Relaxed structures: Pa-3 SrN2O6(100) on Pnma Cs2S(100)

2 cells of SrN2O6(100) on 2 of Cs2S(100), with [01-1] along [001]; the film is strained by −1.5% and −4.2% in the plane and +4.3% along its normal. The learned potential PET-MAD placed the film on the substrate, for up to three pairs of terminations. DFT then relaxed up to 6 Å on each side of the interface, with the rest of the substrate held and the rest of the film rigid, and the same atoms of each slab alone.

The interface (Cs40N40O120S20Sr20), relaxed in r2SCAN+rVV10:
240
Lattice="0 10.4148 0 -10.7079 0 0 0 0 57.6" pbc="T T F"
Cs -6.689 3.322 7.235
Cs -1.335 3.322 7.235
Cs -9.367 0.136 8.103
Cs -4.013 0.136 8.103
S -9.371 3.793 9.11
S -4.017 3.793 9.11
S -6.695 9.387 9.587
S -1.341 9.387 9.587
Cs -6.687 6.098 10.032
Cs -1.333 6.098 10.032
Cs -6.69 1.869 11.227
Cs -1.336 1.869 11.227
Cs -9.368 8.602 11.753
Cs -4.014 8.602 11.753
Cs -9.364 4.422 12.606
Cs -4.01 4.422 12.606
S -9.369 1.16 13.488
S -4.016 1.16 13.488
S -6.692 6.367 13.62
S -1.339 6.367 13.62
Cs -6.692 9.656 14.416
Cs -1.339 9.656 14.416
Cs -6.692 3.384 15.452
Cs -1.339 3.384 15.452
Cs -9.369 7.031 15.891
Cs -4.016 7.031 15.891
Cs -9.369 0.759 16.927
Cs -4.016 0.759 16.927
S -9.369 4.048 17.723
S -4.016 4.048 17.723
S -6.692 9.255 17.855
S -1.339 9.255 17.855
Cs -6.692 5.966 18.65
Cs -1.339 5.966 18.65
Cs -6.692 1.823 19.687
Cs -1.339 1.823 19.687
Cs -9.369 8.592 20.125
Cs -4.016 8.592 20.125
Cs -9.369 4.449 21.162
Cs -4.016 4.449 21.162
S -9.369 1.16 21.957
S -4.016 1.16 21.957
S -6.692 6.367 22.089
S -1.339 6.367 22.089
Cs -6.642 9.68 23.048
Cs -1.393 9.678 23.036
Cs -6.537 3.348 23.905
Cs -1.534 3.342 23.903
Cs -9.372 7.092 24.339
Cs -4.024 7.099 24.33
Cs -9.381 0.751 25.485
S -9.411 4.023 25.657
S -4.045 4.392 26.316
S -1.31 8.928 26.445
S -6.771 8.929 26.466
Cs -4.019 0.991 26.729
Cs -7.04 5.366 27.42
Cs -1.077 5.457 27.404
Cs -4.062 7.761 28.117
Cs -9.345 8.873 28.597
O -4.635 0.353 29.945
O -7.151 3.435 30.021
O -9.97 5.889 30.073
O -2.547 0.934 30.216
O -7.481 1.289 30.21
O -1.832 8.632 30.165
O -7.853 6.292 30.398
O -2.13 6.476 30.395
N -3.589 0.414 30.631
N -6.973 2.348 30.601
N -8.922 5.732 30.732
N -1.629 7.56 30.771
O -6.249 2.34 31.663
O -8.946 5.002 31.771
O -0.869 7.571 31.796
O -3.608 10.323 31.806
O -3.554 4.409 32.044
O -5.618 7.529 32.013
O -8.965 9.632 31.974
O -0.328 2.348 32.087
Sr -6.277 4.924 32.119
Sr -6.239 10.183 32.072
Sr -0.878 4.968 32.159
Sr -0.989 10.203 32.154
N -8.96 9.074 33.116
N -10.47 2.357 33.227
N -3.58 3.851 33.178
N -5.102 7.554 33.176
O -7.875 8.735 33.639
O -2.506 3.535 33.742
O -4.672 3.628 33.74
O -4.786 6.482 33.74
O -10.028 8.88 33.728
O -10.155 1.274 33.77
O -10.259 3.444 33.809
O -4.937 8.641 33.764
O -7.365 1.026 34.2
O -5.195 0.976 34.178
O -7.516 3.881 34.181
O -7.57 6.052 34.206
O -10.53 6.207 34.221
O -1.993 6.242 34.24
O -2.211 9.087 34.184
O -2.225 0.851 34.258
N -6.265 1.307 34.735
N -7.872 4.952 34.728
N -2.555 10.157 34.744
N -0.897 6.548 34.769
O -6.235 1.925 35.825
O -8.537 4.926 35.794
O -0.88 7.198 35.841
O -3.236 10.127 35.8
Sr -8.938 2.35 35.998
Sr -3.588 2.351 35.998
Sr -8.942 7.559 35.998
Sr -3.584 7.558 35.998
O -1 2.716 36.187
O -3.968 4.939 36.176
O -6.354 7.923 36.187
O -9.322 10.146 36.176
N -0.876 3.365 37.265
N -4.626 4.961 37.26
N -6.23 8.572 37.265
N -9.98 10.168 37.26
O -10.209 0.847 37.826
O -10.445 3.548 37.763
O -1.891 3.822 37.837
O -5.043 3.895 37.76
O -4.855 6.055 37.826
O -5.091 8.755 37.763
O -7.245 9.03 37.837
O -10.397 9.102 37.76
O -2.41 0.941 38.245
O -4.563 1.226 38.169
O -7.711 1.288 38.242
O -7.538 3.448 38.184
O -7.764 6.149 38.245
O -9.917 6.433 38.169
O -2.357 6.495 38.242
O -2.184 8.655 38.184
N -3.55 0.763 38.742
N -7.301 2.354 38.745
N -8.904 5.971 38.742
N -1.947 7.561 38.745
O -3.681 0.114 39.819
O -6.645 2.333 39.831
O -9.035 5.321 39.819
O -1.291 7.541 39.831
Sr -0.912 4.949 40.005
Sr -6.263 4.95 40.007
Sr -6.266 10.157 40.005
Sr -0.909 10.158 40.007
O -0.524 2.364 40.183
O -3.499 4.58 40.188
O -5.878 7.571 40.183
O -8.853 9.787 40.188
N -10.577 2.331 41.27
N -3.621 3.931 41.267
N -5.223 7.538 41.27
N -8.975 9.139 41.267
O -10.341 1.24 41.834
O -10.167 3.398 41.768
O -2.606 3.473 41.841
O -4.759 3.746 41.771
O -4.987 6.447 41.834
O -4.813 8.606 41.768
O -7.96 8.681 41.841
O -10.113 8.954 41.771
O -2.143 0.808 42.246
O -5.287 0.869 42.176
O -7.665 3.855 42.193
O -7.497 6.016 42.246
O -10.64 6.077 42.176
O -2.311 9.063 42.193
O -7.431 1.145 42.257
O -2.077 6.353 42.257
N -7.91 4.95 42.748
N -2.556 10.157 42.748
N -6.294 1.33 42.758
N -0.94 6.537 42.758
O -6.172 1.978 43.834
O -8.561 4.969 43.839
O -0.818 7.186 43.834
O -3.207 10.177 43.839
Sr -8.938 2.35 44.016
Sr -3.588 2.351 44.015
Sr -8.942 7.559 44.015
Sr -3.584 7.558 44.016
O -1 2.716 44.204
O -3.968 4.939 44.193
O -6.354 7.923 44.204
O -9.322 10.146 44.193
N -0.938 3.369 45.273
N -4.634 4.934 45.263
N -6.292 8.577 45.273
N -9.988 10.142 45.263
O -10.536 3.67 45.747
O -5.182 8.877 45.747
O -10.322 0.805 45.79
O -4.942 3.844 45.792
O -4.968 6.013 45.79
O -10.296 9.051 45.792
O -1.987 3.694 45.868
O -7.341 8.901 45.868
O -7.559 1.246 46.22
O -7.697 3.397 46.24
O -2.205 6.453 46.22
O -2.343 8.605 46.24
O -2.482 1.044 46.303
O -4.633 1.15 46.321
O -7.836 6.251 46.303
O -9.987 6.357 46.321
N -7.367 2.328 46.792
N -2.013 7.535 46.792
N -3.562 0.831 46.878
N -8.916 6.038 46.878
O -6.836 2.364 47.932
O -1.482 7.571 47.932
O -3.582 0.27 48.002
Sr -0.901 4.905 47.99
Sr -6.199 4.979 47.969
O -8.935 5.478 48.002
Sr -6.255 10.112 47.99
Sr -0.845 10.187 47.969
O -0.641 2.334 48.232
O -5.995 7.542 48.232
O -3.578 4.923 48.254
O -8.932 10.131 48.254
N -3.589 4.127 49.263
N -8.943 9.335 49.263
N -0.106 2.347 49.407
N -5.46 7.554 49.407
O -4.657 3.578 49.577
O -10.011 8.786 49.577
O -10.355 3.413 49.83
O -5.001 8.62 49.83
O -2.527 3.927 49.867
O -7.881 9.134 49.867
O -0.073 1.285 50.038
O -5.427 6.492 50.038

The interface (Cs40N40O120S20Sr20), relaxed in r2SCAN+rVV10:
240
Lattice="0 10.4148 0 -10.7079 0 0 0 0 56" pbc="T T F"
Cs -9.362 7.256 6.81
Cs -4.008 7.256 6.81
Cs -9.373 1.041 7.146
Cs -4.019 1.041 7.146
S -6.7 9.224 8.216
S -1.347 9.224 8.216
S -9.369 4.094 8.466
S -4.015 4.094 8.466
Cs -6.689 5.867 9.35
Cs -1.335 5.867 9.35
Cs -6.691 1.847 10.161
Cs -1.337 1.847 10.161
Cs -9.366 8.659 10.706
Cs -4.012 8.659 10.706
Cs -9.366 4.43 11.888
Cs -4.012 4.43 11.888
S -9.369 1.16 12.613
S -4.016 1.16 12.613
S -6.692 6.367 12.745
S -1.339 6.367 12.745
Cs -6.692 9.656 13.541
Cs -1.339 9.656 13.541
Cs -6.692 3.384 14.577
Cs -1.339 3.384 14.577
Cs -9.369 7.031 15.016
Cs -4.016 7.031 15.016
Cs -9.369 0.759 16.052
Cs -4.016 0.759 16.052
S -9.369 4.048 16.848
S -4.016 4.048 16.848
S -6.692 9.255 16.98
S -1.339 9.255 16.98
Cs -6.692 5.966 17.776
Cs -1.339 5.966 17.776
Cs -6.692 1.823 18.812
Cs -1.339 1.823 18.812
Cs -9.369 8.592 19.251
Cs -4.016 8.592 19.251
Cs -9.369 4.449 20.287
Cs -4.016 4.449 20.287
S -9.369 1.16 21.082
S -4.016 1.16 21.082
S -6.692 6.367 21.214
S -1.339 6.367 21.214
Cs -6.681 9.629 21.943
Cs -1.328 9.63 21.95
Cs -6.648 3.419 23.13
Cs -1.301 3.433 23.156
Cs -9.329 6.988 23.718
Cs -3.946 6.989 23.741
Cs -9.343 0.596 24.514
Cs -3.959 0.595 24.52
S -1.298 9.147 25.317
S -6.66 9.192 25.297
S -9.301 3.879 25.558
S -3.925 3.913 25.556
Cs -6.623 6.066 26.67
Cs -1.16 6.051 26.767
Cs -6.565 1.861 27.037
Cs -1.287 1.8 27.144
O -4.093 1.971 29.04
O -9.542 7.04 28.979
O -7.212 4.264 29.196
O -4.609 10.267 29.198
O -10.093 4.959 29.343
O -1.78 9.876 29.298
O -5.127 4.811 29.539
O -10.326 10.068 29.496
N -4.141 0.891 29.678
N -9.511 6.004 29.672
N -6.14 4.159 29.836
N -0.698 9.53 29.806
O -0.704 8.595 30.679
O -6.104 3.336 30.811
O -8.849 6.021 30.77
O -3.679 0.879 30.866
O -0.778 2.836 30.999
O -2.781 6.048 31.036
O -6.042 8.085 31.002
O -8.134 0.805 31.058
Sr -8.816 3.421 31.135
Sr -8.762 8.605 31.058
Sr -3.393 8.691 31.078
Sr -3.466 3.465 31.159
N -0.785 2.306 32.15
N -6.063 7.518 32.133
N -7.604 0.816 32.207
N -2.237 6.066 32.184
O -10.413 1.967 32.69
O -1.906 4.99 32.737
O -4.986 7.187 32.678
O -7.149 7.305 32.708
O -7.253 10.155 32.739
O -7.455 1.897 32.817
O -1.862 2.132 32.754
O -2.054 7.154 32.77
O -4.686 2.341 33.223
O -4.731 4.515 33.244
O -7.684 4.654 33.185
O -10.007 7.541 33.154
O -10.057 9.713 33.17
O -2.31 9.895 33.166
O -9.853 4.648 33.274
O -4.479 9.865 33.258
N -10.357 8.615 33.694
N -5.051 3.412 33.76
N -8.748 4.973 33.765
N -3.38 10.191 33.755
O -3.342 0.404 34.84
O -5.74 3.391 34.811
O -8.706 5.625 34.835
O -0.305 8.594 34.767
Sr -6.069 0.811 34.993
Sr -0.719 0.812 34.993
Sr -6.073 6.019 34.993
Sr -0.715 6.019 34.993
O -8.839 1.177 35.181
O -1.099 3.4 35.171
O -3.485 6.384 35.181
O -6.453 8.607 35.171
N -8.714 1.825 36.259
N -1.757 3.422 36.255
N -3.36 7.033 36.259
N -7.111 8.629 36.255
O -7.576 2.009 36.758
O -9.73 2.283 36.832
O -2.173 2.356 36.755
O -1.986 4.515 36.821
O -2.222 7.216 36.758
O -4.376 7.491 36.832
O -7.527 7.563 36.755
O -7.34 9.723 36.821
O -4.669 1.909 37.178
O -4.894 4.609 37.24
O -7.047 4.894 37.164
O -10.196 4.956 37.236
O -10.023 7.116 37.178
O -10.248 9.817 37.24
O -1.693 10.101 37.164
O -4.842 10.163 37.236
N -4.432 0.815 37.74
N -6.035 4.431 37.737
N -9.786 6.022 37.74
N -0.681 9.639 37.737
O -3.776 0.794 38.826
O -6.166 3.782 38.814
O -9.13 6.001 38.826
O -0.812 8.99 38.814
Sr -8.751 3.41 39
Sr -3.393 3.411 39.002
Sr -8.747 8.619 39.002
Sr -3.397 8.617 39
O -8.363 0.824 39.178
O -0.63 3.04 39.183
O -3.009 6.032 39.178
O -5.984 8.248 39.183
N -7.708 0.792 40.265
N -0.752 2.392 40.262
N -2.354 5.999 40.265
N -6.106 7.6 40.262
O -10.444 1.934 40.836
O -7.298 1.859 40.763
O -1.89 2.207 40.766
O -2.118 4.908 40.829
O -5.09 7.142 40.836
O -1.944 7.067 40.763
O -7.244 7.415 40.766
O -7.471 10.116 40.829
O -4.795 2.316 41.188
O -7.771 4.537 41.171
O -4.628 4.477 41.241
O -10.149 7.524 41.188
O -9.982 9.684 41.241
O -2.417 9.745 41.171
O -9.915 4.814 41.252
O -4.561 10.021 41.252
N -5.041 3.41 41.743
N -10.395 8.618 41.743
N -8.779 4.998 41.752
N -3.425 10.205 41.752
O -3.302 0.439 42.829
O -5.692 3.43 42.833
O -8.656 5.646 42.829
O -0.338 8.638 42.833
Sr -6.069 0.811 43.01
Sr -0.719 0.812 43.01
Sr -6.073 6.019 43.01
Sr -0.715 6.019 43.01
O -8.839 1.177 43.199
O -1.099 3.4 43.188
O -3.485 6.384 43.199
O -6.453 8.607 43.188
N -8.777 1.83 44.268
N -1.765 3.395 44.258
N -3.423 7.038 44.268
N -7.119 8.602 44.258
O -7.667 2.131 44.742
O -2.313 7.338 44.742
O -2.072 2.305 44.787
O -2.099 4.473 44.785
O -7.426 7.512 44.787
O -7.453 9.681 44.785
O -9.826 2.155 44.862
O -4.472 7.362 44.862
O -4.828 1.858 45.235
O -10.044 4.914 45.215
O -10.182 7.066 45.235
O -4.69 10.121 45.215
O -4.967 4.712 45.298
O -7.118 4.818 45.316
O -10.321 9.919 45.298
O -1.764 10.025 45.316
N -4.497 0.788 45.787
N -9.851 5.996 45.787
N -6.046 4.499 45.873
N -0.692 9.706 45.873
O -3.967 0.825 46.927
O -9.321 6.032 46.927
Sr -8.739 3.366 46.985
Sr -3.33 3.44 46.964
O -6.066 3.939 46.996
Sr -8.684 8.648 46.964
Sr -3.385 8.573 46.985
O -0.712 9.146 46.996
O -8.48 0.795 47.227
O -0.709 3.384 47.248
O -3.126 6.002 47.227
O -6.063 8.591 47.248
N -0.72 2.588 48.258
N -6.074 7.796 48.258
N -7.945 0.807 48.401
N -2.591 6.015 48.401
O -1.787 2.039 48.572
O -7.141 7.246 48.572
O -7.485 1.874 48.825
O -2.131 7.081 48.825
O -10.366 2.388 48.861
O -5.012 7.595 48.861
O -2.557 4.953 49.033
O -7.911 10.16 49.033
